Relaxed structures from a DFT study of interstitial Co at the Frank partial of interstitial type in Si (Fd-3m)

They can include metastable forms and reference structures, such as a clean host or a free molecule. Learned potentials proposed many of the starting structures, and made any amorphous part.

The defect in the dipole's cell (CoSi624, charge +1, net moment 2 μB), relaxed in r2SCAN:
625
Lattice="20.0514 -20.3168 -0.0005 20.2121 20.3168 -0.0013 0 0 15.3992" pbc="T T T"
Si 25.357 -12.393 0.019
Si 18.647 -9.76 0.017
Si 14.115 -9.167 0.003
Si 20.895 -9.01 0.038
Si 14.132 -6.775 0.042
Co 32.233 -6.186 0.038
Si 25.56 6.787 0.041
Si 18.799 9.018 0.038
Si 25.579 9.179 0.002
Si 21.047 9.769 0.017
Si 14.34 12.399 0.015
Si 25.368 -10.05 0.057
Si 27.657 -9.532 0.1
Si 27.613 -7.153 0.112
Si 20.918 -6.659 0.078
Si 29.863 -6.545 0.138
Si 23.196 -5.969 0.098
Si 16.366 -5.901 0.066
Si 23.238 -3.593 0.139
Si 16.38 -3.52 0.117
Si 11.799 -2.815 0.119
Si 18.657 -2.739 0.127
Si 21.033 2.75 0.127
Si 27.892 2.83 0.119
Si 23.311 3.532 0.117
Si 16.449 3.602 0.139
Si 23.326 5.912 0.066
Si 16.494 5.978 0.099
Si 9.775 6.56 0.13
Si 18.773 6.667 0.078
Si 12.04 7.133 0.118
Si 12.035 9.514 0.101
Si 14.311 10.052 0.058
Si 29.91 -4.136 0.192
Si 25.523 -2.88 0.167
Si 18.707 -0.367 0.191
Si 20.982 0.378 0.191
Si 14.164 2.893 0.166
Si 9.757 4.163 0.175
Si 25.515 -0.458 0.279
Si 14.173 0.471 0.278
Si 11.913 -0.297 0.423
Si 27.773 0.313 0.425
Si 8.303 -1.34 1.473
Si 31.392 1.358 1.479
Si 6.016 -1.136 1.598
Si 33.679 1.149 1.598
Si 19.751 -19.146 1.75
Si 35.849 -1.949 1.739
Si 33.743 -1.114 1.666
Si 5.957 1.125 1.656
Si 3.848 1.957 1.739
Si 37.816 1.978 1.731
Si 22.093 18.349 1.731
Si 19.946 19.16 1.749
Si 17.562 -15.997 1.835
Si 6.387 -4.769 1.84
Si 8.505 -3.636 1.839
Si 31.188 3.655 1.84
Si 33.308 4.782 1.839
Si 22.135 16.008 1.835
Si 24.12 -16.059 1.869
Si 19.757 -15.204 1.854
Si 13.08 -13.209 1.867
Si 26.443 -13.249 1.944
Si 19.753 -12.873 1.897
Si 15.263 -12.233 1.887
Si 21.988 -12.145 1.919
Si 15.271 -9.876 1.925
Si 10.808 -9.577 1.891
Si 17.5 -9.02 1.946
Si 10.855 -7.198 1.887
Si 33.333 -4.716 1.909
Si 35.635 -4.253 1.864
Si 6.365 4.741 1.897
Si 28.838 7.211 1.887
Si 22.194 9.03 1.945
Si 28.886 9.59 1.89
Si 24.422 9.888 1.924
Si 17.706 12.151 1.915
Si 24.431 12.245 1.886
Si 19.941 12.884 1.894
Si 26.614 13.222 1.865
Si 19.941 15.214 1.855
Si 28.742 -10.436 2.033
Si 22.008 -9.81 1.96
Si 24.284 -9.182 1.985
Si 30.993 -7.492 2.046
Si 24.3 -6.819 2.019
Si 17.516 -6.658 1.987
Si 12.976 -6.034 1.97
Si 19.778 -5.882 2.006
Si 12.966 -3.597 2.034
Si 19.809 -3.519 2.048
Si 15.226 -2.738 2.049
Si 24.465 2.75 2.049
Si 19.88 3.529 2.048
Si 26.724 3.61 2.034
Si 19.914 5.892 2.006
Si 26.716 6.048 1.97
Si 13.107 6.205 2.048
Si 22.176 6.668 1.987
Si 15.386 6.825 2.019
Si 8.697 7.499 2.042
Si 15.411 9.19 1.983
Si 17.685 9.817 1.959
Si 10.961 10.441 2.024
Si 13.275 13.245 1.99
Si 26.58 -6.195 2.052
Si 26.614 -3.788 2.082
Si 22.096 -2.786 2.067
Si 22.121 -0.41 2.124
Si 17.568 0.421 2.123
Si 17.593 2.797 2.067
Si 10.791 3.155 2.135
Si 13.07 3.798 2.082
Si 28.886 -3.131 2.156
Si 15.302 -0.342 2.176
Si 24.387 0.355 2.177
Si 28.81 -0.694 2.426
Si 10.878 0.717 2.422
Si 8.829 -0.07 3.336
Si 30.861 0.087 3.338
Si 5.039 -1.927 3.545
Si 34.656 1.938 3.546
Si 32.53 -1.583 3.576
Si 2.885 -1.158 3.647
Si 36.81 1.169 3.645
Si 7.157 1.595 3.575
Si 20.763 -18.343 3.679
Si 36.848 -1.145 3.663
Si 2.849 1.155 3.663
Si 18.935 18.355 3.678
Si 20.833 -16 3.774
Si 23.05 -15.262 3.796
Si 16.467 -15.231 3.766
Si 16.43 -12.909 3.808
Si 23.078 -12.949 3.841
Si 18.643 -12.101 3.826
Si 11.954 -10.235 3.817
Si 9.707 -6.543 3.802
Si 5.184 -4.217 3.756
Si 9.727 -4.153 3.788
Si 32.231 -3.869 3.829
Si 7.446 3.881 3.819
Si 29.964 4.167 3.788
Si 34.51 4.228 3.755
Si 29.986 6.557 3.802
Si 32.121 7.717 3.795
Si 27.739 10.247 3.816
Si 21.051 12.11 3.824
Si 27.785 12.612 3.794
Si 23.263 12.919 3.806
Si 16.631 12.96 3.842
Si 23.228 15.241 3.766
Si 16.645 15.273 3.8
Si 18.862 16.013 3.773
Si 25.358 -12.391 3.87
Si 25.371 -10.048 3.907
Si 18.647 -9.76 3.867
Si 14.115 -9.168 3.853
Si 20.896 -9.01 3.888
Si 14.132 -6.775 3.892
Si 20.919 -6.659 3.928
Si 23.198 -5.969 3.949
Si 16.366 -5.901 3.916
Si 23.326 5.912 3.916
Si 16.494 5.979 3.948
Si 18.772 6.668 3.927
Si 25.56 6.787 3.891
Si 18.798 9.019 3.888
Si 25.579 9.179 3.852
Si 21.046 9.77 3.867
Si 14.322 10.041 3.91
Si 14.359 12.383 3.908
Si 27.656 -9.517 3.953
Si 27.652 -7.135 3.967
Si 29.912 -6.534 3.985
Si 29.921 -4.142 4.039
Si 23.239 -3.593 3.989
Si 16.38 -3.521 3.967
Si 25.524 -2.881 4.019
Si 11.798 -2.815 3.969
Si 18.657 -2.739 3.977
Si 18.707 -0.367 4.041
Si 20.982 0.378 4.041
Si 21.033 2.75 3.977
Si 27.892 2.83 3.97
Si 14.164 2.893 4.016
Si 23.311 3.532 3.967
Si 16.449 3.603 3.988
Si 9.758 4.163 4.026
Si 9.776 6.561 3.982
Si 12.039 7.142 3.967
Si 12.036 9.526 3.953
Si 25.515 -0.459 4.129
Si 14.173 0.471 4.128
Si 11.913 -0.297 4.273
Si 27.773 0.315 4.278
Si 8.303 -1.34 5.323
Si 31.389 1.354 5.326
Si 6.016 -1.136 5.447
Si 33.676 1.146 5.447
Si 33.735 -1.116 5.505
Si 5.957 1.125 5.505
Si 19.75 -19.147 5.599
Si 35.846 -1.944 5.588
Si 3.847 1.956 5.588
Si 37.815 1.978 5.581
Si 22.092 18.349 5.581
Si 19.945 19.159 5.599
Si 24.119 -16.061 5.718
Si 17.562 -15.997 5.685
Si 19.756 -15.204 5.703
Si 13.08 -13.21 5.717
Si 19.753 -12.873 5.747
Si 15.263 -12.234 5.737
Si 10.808 -9.577 5.741
Si 10.855 -7.198 5.737
Si 6.386 -4.769 5.69
Si 35.625 -4.243 5.72
Si 8.504 -3.636 5.689
Si 31.188 3.651 5.689
Si 6.363 4.74 5.747
Si 33.307 4.78 5.689
Si 28.837 7.211 5.737
Si 28.885 9.59 5.74
Si 24.431 12.245 5.735
Si 19.944 12.884 5.747
Si 26.614 13.222 5.715
Si 19.937 15.215 5.703
Si 22.132 16.008 5.684
Si 26.441 -13.251 5.794
Si 21.988 -12.145 5.768
Si 15.271 -9.877 5.775
Si 22.008 -9.809 5.81
Si 24.284 -9.181 5.834
Si 17.5 -9.02 5.796
Si 17.517 -6.658 5.837
Si 12.976 -6.035 5.82
Si 33.331 -4.728 5.75
Si 26.716 6.048 5.82
Si 22.176 6.669 5.837
Si 22.194 9.03 5.795
Si 15.413 9.185 5.839
Si 17.686 9.816 5.811
Si 24.422 9.888 5.773
Si 17.711 12.151 5.773
Si 13.245 13.265 5.804
Si 28.737 -10.44 5.88
Si 30.996 -7.49 5.888
Si 24.305 -6.818 5.869
Si 26.585 -6.197 5.896
Si 19.779 -5.882 5.856
Si 26.617 -3.789 5.934
Si 12.966 -3.597 5.884
Si 19.809 -3.519 5.898
Si 22.096 -2.786 5.917
Si 15.226 -2.738 5.899
Si 17.593 2.797 5.916
Si 24.465 2.75 5.899
Si 19.881 3.528 5.898
Si 26.724 3.611 5.885
Si 13.069 3.8 5.931
Si 19.914 5.892 5.856
Si 13.107 6.208 5.896
Si 15.387 6.823 5.871
Si 8.693 7.497 5.891
Si 10.95 10.447 5.88
Si 28.891 -3.137 5.997
Si 22.121 -0.41 5.974
Si 15.302 -0.342 6.026
Si 17.568 0.421 5.973
Si 24.386 0.354 6.027
Si 10.791 3.155 5.985
Si 28.811 -0.699 6.276
Si 10.878 0.717 6.273
Si 8.829 -0.07 7.185
Si 30.861 0.085 7.188
Si 5.039 -1.927 7.394
Si 32.532 -1.582 7.424
Si 7.157 1.595 7.425
Si 34.654 1.936 7.395
Si 20.762 -18.343 7.529
Si 2.885 -1.159 7.496
Si 36.846 -1.143 7.512
Si 2.848 1.155 7.513
Si 36.809 1.17 7.496
Si 18.932 18.354 7.528
Si 20.832 -16.001 7.624
Si 23.049 -15.263 7.646
Si 16.466 -15.232 7.616
Si 5.182 -4.217 7.606
Si 9.727 -4.153 7.637
Si 29.964 4.165 7.637
Si 34.51 4.226 7.605
Si 32.121 7.717 7.645
Si 27.784 12.612 7.644
Si 23.226 15.241 7.615
Si 16.645 15.273 7.647
Si 18.861 16.013 7.624
Si 16.43 -12.91 7.658
Si 23.077 -12.949 7.69
Si 25.357 -12.392 7.719
Si 18.642 -12.101 7.675
Si 11.954 -10.235 7.666
Si 18.647 -9.76 7.717
Si 14.115 -9.168 7.703
Si 20.896 -9.01 7.738
Si 14.132 -6.775 7.741
Si 9.706 -6.543 7.652
Si 32.242 -3.867 7.671
Si 7.446 3.881 7.668
Si 29.986 6.556 7.651
Si 25.559 6.787 7.741
Si 18.8 9.017 7.738
Si 25.578 9.179 7.702
Si 21.047 9.77 7.717
Si 27.739 10.247 7.665
Si 21.055 12.11 7.674
Si 14.34 12.397 7.72
Si 23.266 12.92 7.657
Si 16.617 12.96 7.69
Si 25.37 -10.049 7.757
Si 27.654 -9.518 7.801
Si 27.649 -7.136 7.817
Si 20.92 -6.659 7.777
Si 29.911 -6.55 7.829
Si 23.199 -5.969 7.798
Si 16.366 -5.901 7.766
Si 23.239 -3.593 7.839
Si 16.38 -3.521 7.817
Si 11.798 -2.815 7.819
Si 18.657 -2.739 7.827
Si 21.033 2.75 7.827
Si 27.892 2.829 7.819
Si 23.31 3.532 7.817
Si 16.45 3.601 7.838
Si 23.326 5.912 7.766
Si 16.495 5.976 7.798
Si 9.775 6.561 7.83
Si 18.773 6.667 7.777
Si 12.039 7.143 7.817
Si 12.035 9.526 7.801
Si 14.319 10.054 7.757
Si 29.931 -4.153 7.879
Si 25.523 -2.881 7.867
Si 18.707 -0.366 7.891
Si 20.982 0.378 7.891
Si 14.163 2.893 7.865
Si 9.758 4.164 7.875
Si 25.516 -0.46 7.978
Si 14.173 0.471 7.978
Si 11.913 -0.297 8.123
Si 27.774 0.313 8.125
Si 8.303 -1.34 9.172
Si 31.389 1.354 9.174
Si 6.015 -1.136 9.297
Si 33.676 1.146 9.298
Si 19.75 -19.147 9.449
Si 35.845 -1.944 9.437
Si 33.735 -1.117 9.353
Si 5.957 1.125 9.355
Si 3.847 1.956 9.438
Si 37.815 1.978 9.432
Si 22.092 18.349 9.431
Si 19.946 19.159 9.447
Si 17.562 -15.997 9.535
Si 6.386 -4.769 9.539
Si 8.504 -3.636 9.539
Si 31.188 3.65 9.539
Si 33.306 4.781 9.538
Si 22.131 16.008 9.535
Si 24.119 -16.061 9.568
Si 19.756 -15.204 9.553
Si 26.441 -13.252 9.643
Si 13.08 -13.21 9.566
Si 19.753 -12.873 9.596
Si 15.263 -12.234 9.587
Si 21.988 -12.145 9.618
Si 15.271 -9.876 9.624
Si 10.808 -9.577 9.59
Si 17.5 -9.02 9.645
Si 10.855 -7.198 9.586
Si 33.33 -4.727 9.6
Si 35.625 -4.243 9.568
Si 6.363 4.739 9.597
Si 28.837 7.211 9.586
Si 22.194 9.03 9.645
Si 28.885 9.59 9.589
Si 24.422 9.888 9.624
Si 17.713 12.15 9.612
Si 24.431 12.245 9.586
Si 19.944 12.884 9.595
Si 26.614 13.222 9.565
Si 13.245 13.264 9.635
Si 19.936 15.215 9.553
Si 28.737 -10.44 9.727
Si 22.008 -9.809 9.66
Si 24.284 -9.181 9.684
Si 30.995 -7.491 9.739
Si 24.304 -6.818 9.72
Si 17.516 -6.658 9.687
Si 26.584 -6.197 9.744
Si 12.976 -6.034 9.669
Si 19.778 -5.882 9.705
Si 12.966 -3.597 9.734
Si 19.81 -3.519 9.748
Si 15.226 -2.738 9.748
Si 24.465 2.75 9.749
Si 19.88 3.529 9.748
Si 26.724 3.61 9.734
Si 19.914 5.892 9.706
Si 26.716 6.048 9.67
Si 13.107 6.206 9.744
Si 22.176 6.669 9.687
Si 15.387 6.822 9.719
Si 8.693 7.497 9.739
Si 15.413 9.184 9.679
Si 17.686 9.816 9.659
Si 10.95 10.446 9.729
Si 26.618 -3.79 9.781
Si 28.894 -3.139 9.832
Si 22.097 -2.786 9.767
Si 22.122 -0.41 9.824
Si 17.568 0.421 9.823
Si 17.593 2.797 9.767
Si 10.791 3.155 9.834
Si 13.069 3.799 9.781
Si 15.302 -0.342 9.875
Si 24.387 0.354 9.876
Si 28.811 -0.702 10.121
Si 10.878 0.717 10.122
Si 8.829 -0.07 11.035
Si 30.859 0.085 11.037
Si 5.039 -1.927 11.245
Si 34.656 1.941 11.242
Si 32.527 -1.585 11.271
Si 2.884 -1.158 11.346
Si 36.809 1.169 11.347
Si 7.157 1.595 11.275
Si 20.762 -18.343 11.378
Si 36.849 -1.145 11.36
Si 2.848 1.155 11.363
Si 18.935 18.355 11.377
Si 20.833 -16.001 11.474
Si 23.049 -15.262 11.496
Si 16.467 -15.23 11.466
Si 16.43 -12.908 11.508
Si 23.078 -12.949 11.54
Si 18.643 -12.1 11.525
Si 11.954 -10.235 11.516
Si 9.707 -6.543 11.502
Si 5.184 -4.216 11.455
Si 9.727 -4.153 11.487
Si 32.233 -3.872 11.519
Si 7.446 3.881 11.518
Si 29.964 4.167 11.486
Si 34.511 4.23 11.454
Si 29.986 6.557 11.501
Si 32.121 7.717 11.494
Si 27.739 10.247 11.515
Si 21.051 12.11 11.525
Si 14.359 12.381 11.53
Si 27.784 12.612 11.494
Si 23.264 12.92 11.507
Si 16.631 12.959 11.536
Si 23.228 15.241 11.464
Si 16.644 15.272 11.494
Si 18.861 16.013 11.475
Si 25.357 -12.392 11.568
Si 25.37 -10.048 11.606
Si 18.647 -9.76 11.567
Si 27.655 -9.519 11.648
Si 14.115 -9.167 11.552
Si 20.896 -9.01 11.587
Si 14.132 -6.775 11.591
Si 20.918 -6.659 11.627
Si 23.196 -5.969 11.646
Si 16.366 -5.901 11.615
Si 23.326 5.912 11.615
Si 16.494 5.98 11.649
Si 18.772 6.668 11.628
Si 25.56 6.787 11.591
Si 18.798 9.019 11.587
Si 25.579 9.179 11.552
Si 12.037 9.522 11.646
Si 21.046 9.77 11.567
Si 14.322 10.041 11.604
Si 27.651 -7.137 11.665
Si 29.911 -6.538 11.674
Si 29.924 -4.146 11.724
Si 23.24 -3.593 11.689
Si 16.379 -3.52 11.666
Si 25.526 -2.881 11.715
Si 11.798 -2.815 11.668
Si 18.657 -2.739 11.677
Si 18.707 -0.367 11.74
Si 20.982 0.378 11.741
Si 21.033 2.75 11.677
Si 27.893 2.83 11.669
Si 14.164 2.893 11.715
Si 23.311 3.532 11.666
Si 16.449 3.603 11.689
Si 9.758 4.163 11.724
Si 9.776 6.56 11.678
Si 12.04 7.139 11.666
Si 25.516 -0.46 11.829
Si 14.173 0.471 11.827
Si 11.913 -0.297 11.973
Si 27.775 0.312 11.972
Si 8.303 -1.34 13.022
Si 31.391 1.359 13.02
Si 6.016 -1.136 13.147
Si 33.678 1.153 13.145
Si 33.75 -1.11 13.183
Si 5.957 1.125 13.205
Si 19.751 -19.146 13.299
Si 35.852 -1.951 13.286
Si 3.848 1.957 13.288
Si 37.816 1.978 13.281
Si 22.092 18.35 13.281
Si 19.946 19.16 13.298
Si 24.12 -16.06 13.418
Si 17.562 -15.997 13.385
Si 19.757 -15.204 13.403
Si 13.08 -13.208 13.416
Si 19.753 -12.873 13.446
Si 15.263 -12.233 13.437
Si 10.808 -9.577 13.44
Si 10.855 -7.198 13.436
Si 6.387 -4.769 13.389
Si 33.334 -4.727 13.445
Si 35.633 -4.253 13.424
Si 8.505 -3.636 13.389
Si 31.189 3.655 13.388
Si 6.364 4.74 13.446
Si 33.308 4.783 13.388
Si 28.837 7.211 13.436
Si 28.886 9.59 13.439
Si 24.432 12.245 13.435
Si 19.941 12.884 13.447
Si 13.266 13.242 13.442
Si 26.614 13.222 13.415
Si 19.941 15.214 13.401
Si 22.135 16.008 13.384
Si 26.442 -13.25 13.492
Si 21.988 -12.145 13.468
Si 15.271 -9.876 13.474
Si 22.008 -9.81 13.509
Si 24.283 -9.182 13.533
Si 17.5 -9.02 13.495
Si 17.516 -6.658 13.537
Si 12.976 -6.034 13.519
Si 26.716 6.048 13.519
Si 22.176 6.668 13.537
Si 22.194 9.03 13.495
Si 15.411 9.191 13.536
Si 17.686 9.817 13.511
Si 24.422 9.888 13.473
Si 17.707 12.151 13.468
Si 28.741 -10.44 13.573
Si 30.991 -7.504 13.573
Si 24.299 -6.819 13.569
Si 26.578 -6.194 13.585
Si 19.778 -5.882 13.555
Si 26.618 -3.788 13.633
Si 12.966 -3.597 13.583
Si 19.809 -3.518 13.598
Si 22.097 -2.786 13.616
Si 15.226 -2.738 13.598
Si 17.593 2.797 13.616
Si 24.465 2.75 13.598
Si 19.88 3.529 13.598
Si 26.724 3.61 13.583
Si 13.07 3.798 13.631
Si 19.914 5.892 13.556
Si 13.107 6.205 13.594
Si 15.386 6.826 13.572
Si 8.696 7.496 13.588
Si 10.961 10.433 13.582
Si 28.896 -3.138 13.68
Si 22.121 -0.41 13.673
Si 15.302 -0.342 13.725
Si 17.568 0.421 13.673
Si 24.387 0.354 13.725
Si 10.791 3.155 13.684
Si 28.811 -0.701 13.974
Si 10.878 0.717 13.972
Si 8.829 -0.07 14.885
Si 30.852 0.103 14.887
Si 5.04 -1.927 15.094
Si 32.556 -1.529 15.113
Si 7.157 1.595 15.125
Si 34.656 1.938 15.094
Si 20.763 -18.343 15.228
Si 2.886 -1.158 15.196
Si 36.846 -1.145 15.212
Si 2.849 1.155 15.212
Si 36.81 1.169 15.195
Si 18.934 18.357 15.228
Si 20.833 -16.001 15.323
Si 23.05 -15.263 15.346
Si 16.467 -15.23 15.316
Si 5.184 -4.216 15.305
Si 9.727 -4.152 15.337
Si 29.965 4.167 15.336
Si 34.51 4.228 15.304
Si 32.121 7.718 15.344
Si 27.784 12.612 15.344
Si 23.228 15.241 15.315
Si 16.658 15.276 15.346
Si 18.873 16.016 15.323
Si 16.43 -12.908 15.358
Si 23.077 -12.949 15.39
Si 18.643 -12.101 15.375
Si 11.954 -10.235 15.366
Si 9.707 -6.543 15.352
Si 32.238 -3.799 15.382
Si 7.446 3.881 15.368
Si 29.986 6.557 15.351
Si 27.739 10.248 15.365
Si 21.053 12.11 15.374
Si 23.265 12.92 15.356
Si 16.619 12.968 15.387
